Relaxed point defects in NbSc2GaC2 (P63/mmc)

Each is one defect in a periodic cell, named by the atoms that it adds and removes. Nearby atoms may have rearranged, and its site needn't be the most stable one. Unless it was free, the lattice is the bulk crystal's, which may come from another functional.

One interstitial He atom (C28Ga14HeNb14Sc28), relaxed in r2SCAN with the lattice free:
85
Lattice="8.0602 -2.7835 0.0016 1.5987 -8.3889 0.001 -0.0032 0.0015 -19.5767" pbc="T T T"
Nb 1.621 -8.384 -19.544
C 8.068 -10.243 -18.285
C 3.21 -7.47 -18.25
C 6.453 -7.447 -18.311
C 1.609 -4.67 -18.3
C 4.846 -4.653 -18.3
C 8.083 -4.628 -18.257
C 3.232 -1.864 -18.294
Sc 4.853 -6.518 -17.057
Sc 8.045 -6.492 -17.063
Sc 3.217 -3.755 -17.072
Sc 6.458 -9.309 -17.047
Sc 1.603 -6.481 -16.99
Sc 6.424 -3.734 -17.042
Sc 1.689 -0.96 -17.005
Ga 8.154 -10.481 -14.681
Ga 5.033 -8.123 -14.68
Ga 7.728 -8.034 -14.677
Ga 3.511 -5.629 -14.678
Ga 6.375 -5.564 -14.678
Ga 1.64 -3.514 -14.681
Ga 4.007 -2.362 -14.677
He 0.957 -0.852 -14.396
Sc 1.606 -6.48 -12.364
Sc 6.462 -9.312 -12.308
Sc 4.86 -6.52 -12.298
Sc 8.049 -6.498 -12.289
Sc 3.22 -3.759 -12.285
Sc 6.424 -3.736 -12.311
Sc 1.7 -0.963 -12.347
C 8.072 -10.245 -11.067
C 3.214 -7.471 -11.107
C 1.613 -4.673 -11.056
C 4.849 -4.656 -11.054
C 8.086 -4.63 -11.103
C 3.24 -1.868 -11.061
C 6.457 -7.45 -11.043
Nb 1.624 -8.385 -9.812
Nb 4.846 -8.393 -9.779
Nb 8.068 -8.386 -9.779
Nb 3.224 -5.6 -9.777
Nb 6.454 -5.588 -9.765
Nb 1.625 -2.79 -9.775
Nb 4.85 -2.792 -9.774
C 6.449 -9.315 -8.491
C 1.619 -6.527 -8.5
C 4.845 -6.52 -8.499
C 8.07 -6.513 -8.493
C 3.234 -3.729 -8.494
C 6.459 -3.723 -8.499
C 1.627 -0.935 -8.504
Sc 8.068 -10.247 -7.24
Sc 3.229 -7.46 -7.247
Sc 6.456 -7.453 -7.229
Sc 1.62 -4.663 -7.234
Sc 4.846 -4.658 -7.231
Sc 8.072 -4.646 -7.241
Sc 3.237 -1.863 -7.232
Ga 1.628 -8.383 -4.89
Ga 4.82 -8.37 -4.889
Ga 8.07 -8.39 -4.888
Ga 3.223 -5.619 -4.889
Ga 6.472 -5.582 -4.889
Ga 1.61 -2.794 -4.89
Ga 4.863 -2.784 -4.889
Sc 8.068 -10.246 -2.536
Sc 3.229 -7.46 -2.532
Sc 6.456 -7.454 -2.547
Sc 1.62 -4.662 -2.545
Sc 4.846 -4.658 -2.547
Sc 8.072 -4.646 -2.536
Sc 3.237 -1.862 -2.547
C 6.449 -9.315 -1.286
C 1.618 -6.526 -1.279
C 4.845 -6.52 -1.28
C 8.07 -6.513 -1.284
C 3.234 -3.729 -1.284
C 6.458 -3.722 -1.279
C 1.626 -0.934 -1.277
Nb 4.844 -8.392 0.002
Nb 8.068 -8.385 0.004
Nb 3.223 -5.599 -0.002
Nb 6.453 -5.588 -0.012
Nb 1.623 -2.789 -0.005
Nb 4.851 -2.791 -0.005
